Relaxed structures: Cu(111) on Y2Si2O7(110) (thortveitite structure)

The metal film is strained to fit the substrate, and the learned potential PET-MAD placed it. DFT then relaxed the substrate's upper half and the film's two nearest planes, with the rest of the film rigid.

The substrate's slab alone (28 O, 8 Si and 8 Y atoms), relaxed in r2SCAN+rVV10:
44
Lattice="4.0176 5.6046 0 -5.4163 5.6046 0 0 0 28.8781" pbc="T T F"
O 0.268 0.73 5.5
O -0.432 6.335 5.5
O -2.923 3.027 5.726
O 1.794 3.027 5.726
Y -1.95 4.925 6.073
Y 2.767 4.925 6.073
Si 1.117 1.747 6.428
Si 0.417 7.352 6.428
O -3.179 6.352 7.148
O 1.538 6.352 7.148
O 0.198 2.3 7.691
O -0.501 7.905 7.691
O -1.296 4.511 8.093
O -1.996 10.116 8.093
Si -0.427 3.315 8.805
Si -1.126 8.92 8.805
Y -2.785 5.907 9.303
Y 1.932 5.907 9.303
O -1.376 2.366 9.723
O 0.745 4.018 9.692
O -2.075 7.97 9.723
O 0.046 9.622 9.692
O -4.221 6.633 10.86
O 0.496 6.633 10.86
O -1.667 5.043 11.071
O 3.05 5.043 11.071
Y -2.814 3.099 11.366
Y 1.903 3.099 11.366
Si -5.145 5.734 11.861
Si -0.428 5.734 11.861
O -4.269 4.55 12.581
O 0.448 4.55 12.581
O -0.267 1.223 12.953
O -0.967 6.828 12.953
O -2.357 2.7 13.512
O -3.056 8.304 13.512
Si -1.208 1.729 14.223
Si -1.907 7.333 14.223
Y -3.566 4.149 14.584
Y 1.151 4.149 14.584
O -2.554 6.028 14.91
O 2.163 6.028 14.91
O -0.381 2.751 15.165
O -1.08 8.355 15.165

The strained film alone (36 Cu atoms), relaxed in r2SCAN+rVV10:
36
Lattice="4.0176 5.6046 0 -5.4163 5.6046 0 0 0 28.8781" pbc="T T F"
Cu -0.732 2.606 17.576
Cu 1.811 3.228 17.576
Cu -2.537 4.474 17.576
Cu 0.006 5.096 17.576
Cu 2.549 5.719 17.576
Cu -4.342 6.342 17.576
Cu -1.8 6.965 17.576
Cu 0.743 7.587 17.576
Cu -1.062 9.456 17.576
Cu -0.374 1.146 19.562
Cu -2.18 3.014 19.562
Cu 0.363 3.637 19.562
Cu 2.906 4.26 19.562
Cu -3.985 4.883 19.562
Cu -1.442 5.505 19.562
Cu 1.1 6.128 19.562
Cu -3.248 7.373 19.562
Cu -0.705 7.996 19.562
Cu 0.72 2.181 21.567
Cu -1.085 4.049 21.567
Cu 1.458 4.671 21.567
Cu -2.891 5.917 21.567
Cu -0.348 6.54 21.567
Cu 2.195 7.162 21.567
Cu -2.153 8.408 21.567
Cu 0.39 9.031 21.567
Cu -1.416 10.899 21.567
Cu -0.729 2.596 23.623
Cu 1.814 3.218 23.623
Cu -2.535 4.464 23.623
Cu 0.008 5.087 23.623
Cu 2.551 5.709 23.623
Cu -4.34 6.332 23.623
Cu -1.797 6.955 23.623
Cu 0.746 7.578 23.623
Cu -1.06 9.446 23.623
